Relaxed structures from a DFT study of these cases:
- MoCl5 adsorbed on a full inhibitor layer of butanethiol (bound by BuSH + OH* → C4H9S* + H2O; 3.0 per nm²) on hydroxylated monoclinic ZrO2(-111), with 4.5 bridging OH per nm²
- the reaction O-H* + MoCl5 → O-MoCl4* + HCl at a full inhibitor layer of butanethiol (bound by BuSH + OH* → C4H9S* + H2O; 3.0 per nm²) on hydroxylated monoclinic ZrO2(-111), with 4.5 bridging OH per nm²
- the reaction [C4H9S]* + MoCl5 → Cl* + [C4H9S]MoCl4 at a full inhibitor layer of butanethiol (bound by BuSH + OH* → C4H9S* + H2O; 3.0 per nm²) on hydroxylated monoclinic ZrO2(-111), with 4.5 bridging OH per nm²
- MoCl5 adsorbed on a full inhibitor layer of butanethiol (bound by BuSH + OH* → C4H9S* + H2O; 3.0 per nm²), less one molecule per cell, on hydroxylated monoclinic ZrO2(-111), with 4.5 bridging OH per nm²
- the reaction MoCl5 → MoCl4* + Cl* at a full inhibitor layer of butanethiol (bound by BuSH + OH* → C4H9S* + H2O; 3.0 per nm²), less one molecule per cell, on hydroxylated monoclinic ZrO2(-111), with 4.5 bridging OH per nm²
- the reaction O-H* + MoCl5 → O-MoCl4* + HCl at a full inhibitor layer of butanethiol (bound by BuSH + OH* → C4H9S* + H2O; 3.0 per nm²), less one molecule per cell, on hydroxylated monoclinic ZrO2(-111), with 4.5 bridging OH per nm²
- the reaction [C4H9S]* + MoCl5 → Cl* + [C4H9S]MoCl4 at a full inhibitor layer of butanethiol (bound by BuSH + OH* → C4H9S* + H2O; 3.0 per nm²), less one molecule per cell, on hydroxylated monoclinic ZrO2(-111), with 4.5 bridging OH per nm²

They can include metastable forms and reference structures, such as a clean host or a free molecule. Learned potentials proposed many of the starting structures, and made any amorphous part.

A slab (C16Cl5H44MoO74S4Zr36, net moment 1 μB), relaxed in r2SCAN+rVV10 with the first 45 atoms held:
180
Lattice="11.9703 0 0 -4.9808 11.1149 0 0 0 30" pbc="T T F"
H 0.136 2.003 6.001
H 6.455 5.707 6.001
H 0.808 9.414 6
H 7.439 2.711 6.131
H 1.79 6.416 6.131
H -3.862 10.115 6.135
O -0.314 2.757 6.399
O 6.005 6.461 6.4
O 0.357 10.167 6.4
O 7.946 3.331 6.665
O 2.297 7.037 6.664
O -3.355 10.739 6.665
O 10.665 0.424 7.316
O 5.014 4.129 7.315
O -0.636 7.834 7.316
O 4.149 0.677 7.63
O 8.146 0.699 7.563
Zr 9.684 2.355 7.648
O -1.501 4.382 7.631
O 2.496 4.404 7.561
Zr 4.033 6.059 7.648
O -3.155 8.109 7.562
O 4.819 8.087 7.63
Zr -1.617 9.764 7.648
Zr 3.741 2.632 8.046
Zr -1.91 6.337 8.046
Zr 4.411 10.042 8.046
Zr 6.226 0.108 8.101
Zr 0.575 3.813 8.1
Zr 6.894 7.518 8.101
O 1.751 2.014 8.175
O 8.07 5.719 8.178
O 2.42 9.424 8.178
Zr 0.501 0.4 8.405
Zr 6.821 4.106 8.405
Zr 1.17 7.811 8.405
O 5.89 2.14 8.743
O 0.24 5.845 8.743
O 6.559 9.55 8.743
O -0.659 2.231 9.026
O 5.661 5.936 9.027
O 0.01 9.641 9.027
O 8.57 3.07 9.241
O 2.919 6.775 9.241
O -2.731 10.48 9.241
O 3.805 3 9.993
O -1.857 6.709 9.983
O 4.461 10.416 9.987
O 6.679 0.197 10.331
O 1.033 3.896 10.313
O 7.345 7.597 10.307
O 0.238 0.311 10.542
O 6.562 4.014 10.545
O 0.913 7.724 10.543
Zr -0.099 5.736 10.838
Zr 6.226 9.442 10.843
Zr 5.554 2.036 10.872
O -1.405 4.172 11.044
O 4.918 7.871 11.035
O 4.254 0.462 11.066
Zr -0.274 2.329 11.161
Zr 6.049 6.032 11.16
Zr 0.391 9.748 11.191
Zr 8.621 3.55 11.263
Zr 2.977 7.263 11.254
Zr -2.683 10.958 11.265
O 9.731 1.727 11.402
O 4.093 5.435 11.426
O -1.56 9.143 11.412
Zr 8.424 0.153 11.589
Zr 2.793 3.842 11.576
Zr -2.878 7.569 11.573
O 1.8 1.863 11.867
O 8.108 5.57 11.874
O 2.453 9.27 11.876
O 7.301 1.993 12.127
O 1.651 5.696 12.089
O -4.003 9.4 12.079
O -1.087 6.651 12.421
O 5.2 10.309 12.438
O 4.561 2.922 12.479
O -0.224 2.757 13.162
O 6.111 6.515 13.182
O 0.456 10.182 13.247
O 8.947 3.66 13.443
O 3.296 7.354 13.445
O -2.353 11.059 13.437
O 8.062 0.019 13.694
O 2.45 3.748 13.666
O -3.21 7.448 13.661
Zr 1.5 1.754 14.021
Zr 7.861 5.468 14.048
Zr 2.211 9.153 14.04
Zr 2.044 5.742 14.219
O 0.238 0.162 14.28
Zr 7.715 2.058 14.31
O 6.56 3.874 14.324
Zr -3.563 9.468 14.313
Zr -1.089 6.993 14.373
O 0.952 7.555 14.425
Zr 5.24 10.678 14.383
Zr 4.55 3.328 14.469
O 0.094 5.164 14.592
O 9.778 1.54 14.719
Zr -1.311 3.588 14.742
Zr 5.073 7.286 14.749
O 6.474 8.881 14.709
O 5.78 1.483 14.778
O -1.494 8.965 14.772
Zr -0.674 11.032 14.794
O 4.026 5.371 14.892
O 3.289 1.788 15.102
O -2.323 5.492 15.119
O 4.002 9.127 15.104
O 0.421 2.635 15.683
O 6.787 6.306 15.689
H 0.96 3.129 16.314
S 1.082 9.842 16.378
H 6.649 5.8 16.497
S -2.678 10.292 16.641
S 8.936 2.902 16.68
H 11.49 0.622 16.778
H 7.034 0.889 16.841
S 1.861 5.303 16.991
H -0.584 7.325 16.982
H 3.23 10.678 16.971
H -0.486 4.886 17.187
C 2.216 10.996 17.225
Cl 4.931 3.757 17.253
H 6.608 9.303 17.294
H 1.75 1.38 17.404
Cl 4.506 7.135 17.48
C -0.085 0.275 17.739
C 1.435 0.381 17.708
H 8.682 5.036 17.816
C 0.228 5.464 17.78
C -0.194 6.921 17.927
C 8.43 3.999 18.056
H 0.681 7.534 18.141
C 6.348 10.012 18.087
H 5.254 10.074 18.095
H 7.346 3.924 18.164
H -0.447 1.009 18.472
Mo 3.553 5.181 18.638
H 4.853 0.037 18.722
H 1.849 0.21 18.706
H -2.219 6.818 18.681
C 2.018 10.996 18.733
H 5.69 1.576 18.774
H 0.318 4.987 18.757
H -1.493 9.234 18.809
C -1.224 7.1 19.04
H 2.064 9.967 19.112
H 7.851 0.414 19.175
C 5.706 0.555 19.174
H 9.169 2.405 19.267
C 9.116 3.495 19.334
H 10.156 3.844 19.356
H -4.064 9.267 19.399
C 6.832 9.46 19.42
Cl 2.704 3.302 19.598
C -1.237 8.517 19.59
H 6.333 8.518 19.656
H -0.979 6.404 19.848
Cl 2.368 6.612 19.985
H -0.251 8.778 19.982
Cl 5.339 5.401 20.095
H 6.632 10.161 20.237
H 8.165 5.992 20.259
H -1.96 8.616 20.403
H 7.35 3.573 20.544
C 8.404 3.859 20.637
C 5.554 0.599 20.687
H 4.622 1.087 20.98
C 8.507 5.321 21.048
H 6.377 1.152 21.147
H 0.573 10.708 21.115
H -2.431 5.583 21.29
H 8.817 3.236 21.436
H 7.899 5.521 21.931

A slab (C16Cl5H44MoO74S4Zr36, net moment 1 μB), relaxed in r2SCAN+rVV10 with the first 45 atoms held:
180
Lattice="11.9703 0 0 -4.9808 11.1149 0 0 0 30" pbc="T T F"
H 0.136 2.003 6.001
H 6.455 5.707 6.001
H 0.808 9.414 6
H 7.439 2.711 6.131
H 1.79 6.416 6.131
H -3.862 10.115 6.135
O -0.314 2.757 6.399
O 6.005 6.461 6.4
O 0.357 10.167 6.4
O 7.946 3.331 6.665
O 2.297 7.037 6.664
O -3.355 10.739 6.665
O 10.665 0.424 7.316
O 5.014 4.129 7.315
O -0.636 7.834 7.316
O 4.149 0.677 7.63
O 8.146 0.699 7.563
Zr 9.684 2.355 7.648
O -1.501 4.382 7.631
O 2.496 4.404 7.561
Zr 4.033 6.059 7.648
O -3.155 8.109 7.562
O 4.819 8.087 7.63
Zr -1.617 9.764 7.648
Zr 3.741 2.632 8.046
Zr -1.91 6.337 8.046
Zr 4.411 10.042 8.046
Zr 6.226 0.108 8.101
Zr 0.575 3.813 8.1
Zr 6.894 7.518 8.101
O 1.751 2.014 8.175
O 8.07 5.719 8.178
O 2.42 9.424 8.178
Zr 0.501 0.4 8.405
Zr 6.821 4.106 8.405
Zr 1.17 7.811 8.405
O 5.89 2.14 8.743
O 0.24 5.845 8.743
O 6.559 9.55 8.743
O -0.659 2.231 9.026
O 5.661 5.936 9.027
O 0.01 9.641 9.027
O 8.57 3.07 9.241
O 2.919 6.775 9.241
O -2.731 10.48 9.241
O 3.804 3.001 9.995
O -1.856 6.708 9.984
O 4.462 10.417 9.987
O 6.677 0.198 10.33
O 1.035 3.898 10.315
O 7.347 7.599 10.308
O 0.24 0.311 10.542
O 6.56 4.014 10.545
O 0.912 7.722 10.544
Zr -0.099 5.735 10.838
Zr 6.227 9.442 10.843
Zr 5.551 2.038 10.875
O -1.404 4.171 11.044
O 4.918 7.872 11.033
O 4.253 0.463 11.068
Zr -0.274 2.329 11.158
Zr 6.049 6.032 11.157
Zr 0.392 9.747 11.19
Zr 8.62 3.548 11.261
Zr 2.977 7.263 11.254
Zr -2.683 10.956 11.265
O 9.731 1.726 11.4
O 4.093 5.435 11.425
O -1.561 9.142 11.409
Zr 8.422 0.154 11.586
Zr 2.796 3.843 11.582
Zr -2.878 7.57 11.575
O 1.8 1.864 11.868
O 8.108 5.568 11.869
O 2.457 9.271 11.868
O 7.298 1.993 12.122
O 1.652 5.694 12.096
O -4.004 9.401 12.088
O -1.088 6.647 12.423
O 5.204 10.31 12.438
O 4.56 2.925 12.489
O -0.227 2.754 13.161
O 6.11 6.515 13.179
O 0.457 10.176 13.242
O 8.945 3.653 13.438
O 3.296 7.356 13.442
O -2.355 11.057 13.437
O 8.061 0.02 13.69
O 2.449 3.751 13.675
O -3.213 7.444 13.658
Zr 1.502 1.751 14.018
Zr 7.865 5.463 14.039
Zr 2.215 9.155 14.033
Zr 2.038 5.743 14.225
O 0.244 0.161 14.304
Zr 7.708 2.056 14.313
O 6.555 3.875 14.327
Zr -3.56 9.469 14.321
Zr -1.089 6.989 14.373
O 0.947 7.553 14.416
Zr 5.242 10.679 14.382
Zr 4.547 3.336 14.485
O 0.101 5.155 14.607
O 9.78 1.535 14.72
Zr -1.317 3.573 14.741
Zr 5.077 7.291 14.743
O 6.477 8.892 14.732
O 5.778 1.485 14.793
O -1.504 8.955 14.759
Zr -0.674 11.031 14.794
O 4.014 5.383 14.906
O 3.289 1.789 15.099
O -2.322 5.482 15.114
O 4.004 9.131 15.099
O 0.414 2.617 15.684
O 6.809 6.325 15.657
H 0.959 3.136 16.285
S 1.073 9.8 16.356
H 6.753 5.946 16.539
S -2.583 10.318 16.649
S 8.886 2.888 16.657
H 6.904 0.875 16.915
H -0.478 4.941 16.967
H 11.588 0.369 17.068
S 1.814 5.458 17.115
H 3.144 10.716 17.102
H 1.885 1.469 17.241
Cl 4.796 3.794 17.325
C 2.102 10.982 17.292
Cl 4.62 7.191 17.457
H -1.45 7.156 17.575
C 1.67 0.505 17.703
H 7.385 4.509 17.687
C 0.203 4.958 17.822
C 8.346 4.065 17.949
C 0.191 0.331 18.003
H 9.089 4.865 17.992
H 0.143 7.762 18.013
H 0.338 3.939 18.197
H 7.082 9.3 18.17
C -0.738 7.248 18.41
H 4.726 10.161 18.395
H 2.242 0.465 18.635
H -0.141 1.205 18.581
H -0.352 10.841 18.6
H 5.269 1.356 18.679
Mo 3.545 5.381 18.702
C 6.858 10.178 18.786
C 1.784 10.935 18.779
C -0.359 5.861 18.901
C 5.375 0.349 19.105
H -1.673 9.06 19.14
H 1.897 9.908 19.148
C 5.409 10.134 19.247
H 7.519 0.424 19.298
H 8.896 2.46 19.282
C 8.219 3.321 19.284
H -1.25 5.355 19.282
H 7.205 2.913 19.354
C -1.372 8.081 19.514
H 0.331 5.927 19.744
H -4.445 10.119 19.654
Cl 2.507 3.638 19.756
H 5.191 9.223 19.807
H -2.261 7.588 19.918
H 5.175 10.99 19.886
Cl 2.662 7.038 19.992
Cl 5.378 5.256 20.136
H -0.668 8.229 20.337
H 8.039 5.148 20.429
C 8.516 4.169 20.519
C 5.099 0.395 20.6
H 9.593 4.351 20.579
H 4.095 0.77 20.811
H 0.205 10.516 21.047
H 5.81 1.05 21.11
H 6.969 3.357 21.795
C 8.054 3.481 21.796
H 8.503 2.488 21.888
H 8.325 4.054 22.683

A slab (C16Cl5H44MoO74S4Zr36, net moment 1 μB), relaxed in r2SCAN+rVV10 with the first 45 atoms held:
180
Lattice="11.9703 0 0 -4.9808 11.1149 0 0 0 30" pbc="T T F"
H 0.136 2.003 6.001
H 6.455 5.707 6.001
H 0.808 9.414 6
H 7.439 2.711 6.131
H 1.79 6.416 6.131
H -3.862 10.115 6.135
O -0.314 2.757 6.399
O 6.005 6.461 6.4
O 0.357 10.167 6.4
O 7.946 3.331 6.665
O 2.297 7.037 6.664
O -3.355 10.739 6.665
O 10.665 0.424 7.316
O 5.014 4.129 7.315
O -0.636 7.834 7.316
O 4.149 0.677 7.63
O 8.146 0.699 7.563
Zr 9.684 2.355 7.648
O -1.501 4.382 7.631
O 2.496 4.404 7.561
Zr 4.033 6.059 7.648
O -3.155 8.109 7.562
O 4.819 8.087 7.63
Zr -1.617 9.764 7.648
Zr 3.741 2.632 8.046
Zr -1.91 6.337 8.046
Zr 4.411 10.042 8.046
Zr 6.226 0.108 8.101
Zr 0.575 3.813 8.1
Zr 6.894 7.518 8.101
O 1.751 2.014 8.175
O 8.07 5.719 8.178
O 2.42 9.424 8.178
Zr 0.501 0.4 8.405
Zr 6.821 4.106 8.405
Zr 1.17 7.811 8.405
O 5.89 2.14 8.743
O 0.24 5.845 8.743
O 6.559 9.55 8.743
O -0.659 2.231 9.026
O 5.661 5.936 9.027
O 0.01 9.641 9.027
O 8.57 3.07 9.241
O 2.919 6.775 9.241
O -2.731 10.48 9.241
O 3.801 2.999 9.997
O -1.855 6.709 9.982
O 4.462 10.416 9.986
O 6.675 0.198 10.33
O 1.036 3.895 10.314
O 7.346 7.6 10.308
O 0.241 0.313 10.541
O 6.56 4.014 10.544
O 0.912 7.721 10.544
Zr -0.097 5.733 10.838
Zr 6.228 9.441 10.841
Zr 5.548 2.04 10.877
O -1.405 4.172 11.041
O 4.919 7.871 11.039
O 4.252 0.463 11.072
Zr -0.272 2.33 11.158
Zr 6.048 6.032 11.159
Zr 0.392 9.746 11.189
Zr 8.62 3.549 11.259
Zr 2.976 7.258 11.257
Zr -2.684 10.96 11.268
O 9.732 1.728 11.402
O 4.093 5.433 11.423
O -1.563 9.144 11.411
Zr 8.422 0.155 11.584
Zr 2.796 3.84 11.589
Zr -2.878 7.572 11.573
O 1.799 1.863 11.878
O 8.108 5.569 11.867
O 2.458 9.27 11.865
O 7.299 1.992 12.121
O 1.653 5.69 12.097
O -4.007 9.406 12.091
O -1.089 6.648 12.417
O 5.212 10.318 12.432
O 4.56 2.926 12.493
O -0.213 2.77 13.156
O 6.108 6.505 13.184
O 0.455 10.172 13.24
O 8.943 3.654 13.433
O 3.292 7.351 13.444
O -2.369 11.06 13.444
O 8.059 0.014 13.683
O 2.448 3.747 13.685
O -3.211 7.448 13.652
Zr 1.5 1.762 14.036
Zr 7.861 5.463 14.037
Zr 2.213 9.149 14.03
Zr 2.038 5.738 14.237
Zr 7.71 2.052 14.308
O 6.557 3.871 14.331
Zr -3.558 9.47 14.324
O 0.249 0.166 14.362
Zr -1.089 6.989 14.366
O 0.944 7.55 14.417
Zr 5.24 10.671 14.374
Zr 4.548 3.334 14.496
O 0.097 5.147 14.584
O 9.779 1.526 14.714
Zr -1.324 3.584 14.723
O 6.475 8.893 14.723
O 5.784 1.479 14.795
Zr 5.074 7.287 14.751
O -1.503 8.955 14.761
Zr -0.668 11.028 14.794
O 4.019 5.381 14.903
O 3.297 1.776 15.095
O -2.327 5.492 15.115
O 4.004 9.129 15.094
O 6.818 6.335 15.649
O 0.371 2.633 15.706
H 0.115 1.985 16.372
S 1.091 9.801 16.355
S 8.893 2.899 16.641
H 6.851 6.088 16.577
S -2.559 10.305 16.663
H 6.978 0.865 16.852
H -0.471 5.032 16.927
H 11.591 0.272 17.149
S 1.818 5.506 17.113
H 3.19 10.68 17.066
H 1.897 1.467 17.246
Cl 4.764 3.778 17.322
C 2.156 10.979 17.255
Cl 4.631 7.202 17.443
H 7.319 4.474 17.564
H -1.307 7.302 17.593
C 1.704 0.499 17.715
C 8.322 4.147 17.844
C 0.198 5.008 17.789
H 9.001 5.001 17.774
C 0.235 0.293 18.065
H 0.326 3.97 18.107
H 0.278 7.801 18.157
H 7.202 9.265 18.249
C -0.647 7.309 18.475
H 4.814 10.072 18.485
H 2.295 0.483 18.636
H -0.105 1.162 18.645
H 5.311 1.378 18.597
H -0.282 10.851 18.594
Mo 3.533 5.387 18.694
C 1.852 10.985 18.745
C -0.354 5.88 18.9
C 6.949 10.136 18.862
C 5.438 0.393 19.064
H 9.601 1.9 19.096
H 7.585 0.505 19.231
H -1.285 5.405 19.23
H 1.983 9.976 19.155
H 7.381 2.933 19.344
C 8.267 3.574 19.261
H -1.548 9.119 19.252
C 5.505 10.042 19.332
H 10.4 3.382 19.561
C -1.31 8.109 19.585
C 9.491 2.791 19.72
H -4.345 10.112 19.724
Cl 2.475 3.662 19.755
H 0.312 5.868 19.765
H 8.09 4.41 19.946
H -2.242 7.635 19.907
H 5.319 9.109 19.866
Cl 2.672 7.048 20.001
H 5.251 10.871 19.998
Cl 5.398 5.277 20.102
H -0.653 8.179 20.456
C 5.174 0.497 20.559
H 4.158 0.844 20.762
H 5.86 1.205 21.031
H 0.322 10.644 21.05
C 9.39 2.391 21.185
H 8.512 1.763 21.359
H 10.269 1.831 21.511
H 9.297 3.269 21.829

A slab (C16H44O74S4Zr36), relaxed in r2SCAN+rVV10 with the first 45 atoms held:
174
Lattice="11.9703 0 0 -4.9808 11.1149 0 0 0 30" pbc="T T F"
H 0.136 2.003 6.001
H 6.455 5.707 6.001
H 0.808 9.414 6
H 7.439 2.711 6.131
H 1.79 6.416 6.131
H -3.862 10.115 6.135
O -0.314 2.757 6.399
O 6.005 6.461 6.4
O 0.357 10.167 6.4
O 7.946 3.331 6.665
O 2.297 7.037 6.664
O -3.355 10.739 6.665
O 10.665 0.424 7.316
O 5.014 4.129 7.315
O -0.636 7.834 7.316
O 4.149 0.677 7.63
O 8.146 0.699 7.563
Zr 9.684 2.355 7.648
O -1.501 4.382 7.631
O 2.496 4.404 7.561
Zr 4.033 6.059 7.648
O -3.155 8.109 7.562
O 4.819 8.087 7.63
Zr -1.617 9.764 7.648
Zr 3.741 2.632 8.046
Zr -1.91 6.337 8.046
Zr 4.411 10.042 8.046
Zr 6.226 0.108 8.101
Zr 0.575 3.813 8.1
Zr 6.894 7.518 8.101
O 1.751 2.014 8.175
O 8.07 5.719 8.178
O 2.42 9.424 8.178
Zr 0.501 0.4 8.405
Zr 6.821 4.106 8.405
Zr 1.17 7.811 8.405
O 5.89 2.14 8.743
O 0.24 5.845 8.743
O 6.559 9.55 8.743
O -0.659 2.231 9.026
O 5.661 5.936 9.027
O 0.01 9.641 9.027
O 8.57 3.07 9.241
O 2.919 6.775 9.241
O -2.731 10.48 9.241
O 3.8 3.006 9.995
O -1.856 6.72 9.983
O 4.464 10.422 9.988
O 6.679 0.194 10.33
O 1.029 3.884 10.303
O 7.352 7.598 10.302
O 0.244 0.317 10.545
O 6.566 4.013 10.539
O 0.909 7.729 10.543
Zr -0.089 5.734 10.847
Zr 6.223 9.435 10.841
Zr 5.553 2.036 10.861
O -1.406 4.17 11.04
O 4.912 7.871 11.029
O 4.253 0.468 11.066
Zr 6.054 6.03 11.124
Zr -0.271 2.333 11.165
Zr 0.394 9.745 11.19
Zr 8.627 3.544 11.26
Zr 2.959 7.241 11.27
Zr -2.685 10.97 11.266
O 9.736 1.723 11.424
O 4.107 5.434 11.426
O -1.56 9.151 11.424
Zr 8.422 0.148 11.591
Zr 2.774 3.871 11.584
Zr -2.87 7.572 11.575
O 1.796 1.878 11.888
O 8.118 5.561 11.875
O 2.46 9.262 11.883
O 7.298 1.993 12.123
O 1.646 5.685 12.059
O -4 9.407 12.081
O -1.095 6.64 12.434
O 5.208 10.304 12.441
O 4.572 2.937 12.471
O 6.166 6.575 13.118
O -0.212 2.805 13.168
O 0.472 10.195 13.239
O 8.947 3.653 13.446
O -2.36 11.085 13.443
O 3.285 7.323 13.459
O 8.081 0.017 13.697
O 2.473 3.774 13.683
O -3.208 7.457 13.668
Zr 1.502 1.787 14.05
Zr 7.87 5.485 14.033
Zr 2.215 9.134 14.041
O 0.248 0.179 14.32
Zr 7.738 2.056 14.316
Zr -3.549 9.481 14.302
Zr 4.564 3.327 14.423
O 6.583 3.899 14.392
Zr 2.059 5.716 14.416
Zr -1.074 6.994 14.387
O 0.943 7.554 14.409
Zr 5.243 10.674 14.383
O 0.092 5.149 14.646
Zr 5.095 7.289 14.631
Zr -1.32 3.604 14.745
O 6.49 8.902 14.714
O -1.482 8.977 14.747
O 5.792 1.5 14.782
O 9.789 1.529 14.777
Zr -0.662 11.043 14.777
O 4.215 5.368 14.865
O 3.31 1.797 15.108
O -2.345 5.499 15.117
O 4.012 9.11 15.115
O 0.333 2.592 15.722
O 6.727 6.38 15.705
H 0.025 1.907 16.324
H 6.481 5.679 16.319
S 1.076 9.83 16.36
S -2.61 10.277 16.635
H 7.126 0.848 16.699
S 8.792 2.94 16.668
S 2.391 5.33 16.896
H 6.498 11.044 16.865
H 3.19 10.601 17.134
H 0.097 4.654 17.206
C 2.179 11.002 17.211
H 0.035 7.514 17.3
H 1.599 1.331 17.364
H 6.814 4.084 17.352
H 8.225 5.179 17.374
C 7.867 4.181 17.642
H 4.868 9.181 17.558
C 1.451 0.308 17.718
H -1.362 6.525 17.763
C 0.906 4.939 17.884
H 7.32 8.928 17.947
C 6.969 11.045 17.862
C -0.482 7.055 18.154
H 4.645 0.235 18.333
H 5.483 1.777 18.28
H 11.428 0.701 18.444
H 1.176 4.045 18.451
C 6.753 9.679 18.506
H -1.596 8.854 18.647
C 5.287 9.275 18.564
C 6.763 0.099 18.662
H 1.937 0.243 18.696
C 5.432 0.822 18.82
C 0.447 6.049 18.817
H 7.559 0.687 19.137
H 10.136 3.724 19.103
C 7.999 3.953 19.142
C -0.92 8.143 19.123
H 5.155 8.311 19.06
H 4.687 10.013 19.103
H 1.318 6.57 19.229
H 1.753 10.25 19.183
H 7.742 2.914 19.374
H -2.382 5.341 19.505
H -0.052 8.698 19.491
H 7.179 9.702 19.516
C 9.386 4.278 19.679
H 7.257 4.58 19.652
H -0.075 5.6 19.67
H -1.424 7.707 19.991
C 5.067 1.07 20.276
H 4.122 1.608 20.367
H 4.969 0.126 20.818
H 5.836 1.662 20.78
C 9.529 3.959 21.16
H 9.363 2.894 21.349
H -1.446 4.21 21.53
H 8.801 4.517 21.755

A slab (C16H44O74S4Zr36), relaxed in r2SCAN+rVV10 with the first 45 atoms held:
174
Lattice="11.9703 0 0 -4.9808 11.1149 0 0 0 30" pbc="T T F"
H 0.136 2.003 6.001
H 6.455 5.707 6.001
H 0.808 9.414 6
H 7.439 2.711 6.131
H 1.79 6.416 6.131
H -3.862 10.115 6.135
O -0.314 2.757 6.399
O 6.005 6.461 6.4
O 0.357 10.167 6.4
O 7.946 3.331 6.665
O 2.297 7.037 6.664
O -3.355 10.739 6.665
O 10.665 0.424 7.316
O 5.014 4.129 7.315
O -0.636 7.834 7.316
O 4.149 0.677 7.63
O 8.146 0.699 7.563
Zr 9.684 2.355 7.648
O -1.501 4.382 7.631
O 2.496 4.404 7.561
Zr 4.033 6.059 7.648
O -3.155 8.109 7.562
O 4.819 8.087 7.63
Zr -1.617 9.764 7.648
Zr 3.741 2.632 8.046
Zr -1.91 6.337 8.046
Zr 4.411 10.042 8.046
Zr 6.226 0.108 8.101
Zr 0.575 3.813 8.1
Zr 6.894 7.518 8.101
O 1.751 2.014 8.175
O 8.07 5.719 8.178
O 2.42 9.424 8.178
Zr 0.501 0.4 8.405
Zr 6.821 4.106 8.405
Zr 1.17 7.811 8.405
O 5.89 2.14 8.743
O 0.24 5.845 8.743
O 6.559 9.55 8.743
O -0.659 2.231 9.026
O 5.661 5.936 9.027
O 0.01 9.641 9.027
O 8.57 3.07 9.241
O 2.919 6.775 9.241
O -2.731 10.48 9.241
O 3.803 3.005 9.994
O -1.859 6.715 9.982
O 4.459 10.415 9.992
O 6.682 0.193 10.335
O 1.027 3.888 10.306
O 7.347 7.595 10.302
O 0.241 0.315 10.544
O 6.568 4.012 10.541
O 0.912 7.731 10.542
Zr -0.091 5.736 10.846
Zr 6.22 9.436 10.844
Zr 5.554 2.035 10.863
O 4.914 7.869 11.044
O 4.256 0.468 11.071
O -1.403 4.171 11.055
Zr 6.054 6.028 11.126
Zr -0.271 2.329 11.163
Zr 0.395 9.746 11.192
Zr 8.628 3.542 11.263
Zr 2.961 7.241 11.27
Zr -2.685 10.966 11.263
O 9.729 1.72 11.406
O 4.104 5.433 11.421
O -1.559 9.152 11.414
Zr 8.425 0.147 11.6
Zr 2.775 3.871 11.58
Zr -2.872 7.575 11.572
O 1.805 1.877 11.874
O 8.117 5.563 11.878
O 2.46 9.256 11.895
O 7.298 1.993 12.136
O 1.644 5.69 12.067
O -4.002 9.402 12.072
O -1.09 6.667 12.422
O 5.205 10.303 12.45
O 4.577 2.945 12.469
O 6.14 6.532 13.134
O -0.236 2.737 13.165
O 0.469 10.191 13.243
O -2.358 11.067 13.434
O 8.945 3.649 13.451
O 3.287 7.307 13.469
O 8.076 0.014 13.71
O 2.478 3.778 13.675
O -3.214 7.451 13.667
Zr 1.496 1.763 14.026
Zr 7.874 5.476 14.034
Zr 2.216 9.136 14.049
O 0.242 0.167 14.307
Zr 7.74 2.064 14.324
Zr -3.555 9.473 14.311
Zr 4.56 3.321 14.424
O 6.578 3.901 14.406
Zr 2.042 5.715 14.403
Zr -1.078 6.995 14.376
O 0.948 7.56 14.449
Zr 5.242 10.672 14.399
O 0.074 5.155 14.557
Zr 5.091 7.276 14.647
O 6.482 8.877 14.708
O 5.782 1.504 14.763
O 9.778 1.525 14.778
Zr -1.3 3.582 14.766
O -1.484 8.978 14.752
Zr -0.671 11.035 14.774
O 4.152 5.361 14.98
O 3.307 1.797 15.099
O -2.334 5.496 15.108
O 4.008 9.098 15.126
O 0.458 2.663 15.681
O 6.713 6.34 15.724
H 1.053 3.303 16.125
H 6.421 5.603 16.274
S 1.082 9.87 16.365
S -2.692 10.256 16.635
H 7.029 0.94 16.693
S 8.912 2.987 16.702
H 6.331 10.942 16.789
S 2.078 5.198 16.931
H -0.329 4.842 17.022
H 8.423 5.312 17.157
H 3.145 10.751 17.185
C 2.113 11.104 17.222
H 1.299 1.257 17.262
H 6.217 4.036 17.428
H 0.136 7.613 17.419
H -1.473 6.906 17.647
H 4.655 9.076 17.561
C 1.254 0.245 17.661
C 8.332 4.384 17.723
C 0.469 4.912 17.771
H 7.136 8.776 17.752
C 6.797 10.899 17.786
H 5.211 1.747 18.198
H 0.553 3.931 18.246
C -0.549 7.201 18.168
H 4.524 0.137 18.273
C 6.924 4.19 18.261
H 11.231 0.521 18.386
C 6.619 9.508 18.381
H 6.517 6.286 18.54
C 5.155 9.117 18.533
H 9.035 4.452 18.559
H 1.724 0.247 18.65
C 6.637 0.204 18.656
H -1.321 9.145 18.733
C 5.241 0.805 18.761
H 6.878 3.263 18.841
C 0.079 5.966 18.794
H 4.325 5.073 18.853
H 5.045 8.137 19
H 7.364 0.874 19.135
C 6.462 5.36 19.125
H 4.612 9.84 19.149
C -0.87 8.27 19.201
H 1.696 10.37 19.201
H 0.958 6.251 19.382
H 7.118 9.481 19.357
H -0.634 5.516 19.497
C 5.052 5.16 19.664
H 0.039 8.587 19.719
H 7.17 5.485 19.952
H -1.565 7.889 19.955
C 4.815 1.046 20.201
H 3.827 1.506 20.256
H 4.991 4.249 20.265
H 4.743 5.995 20.297
H 5.518 1.706 20.717
H 4.779 0.105 20.757
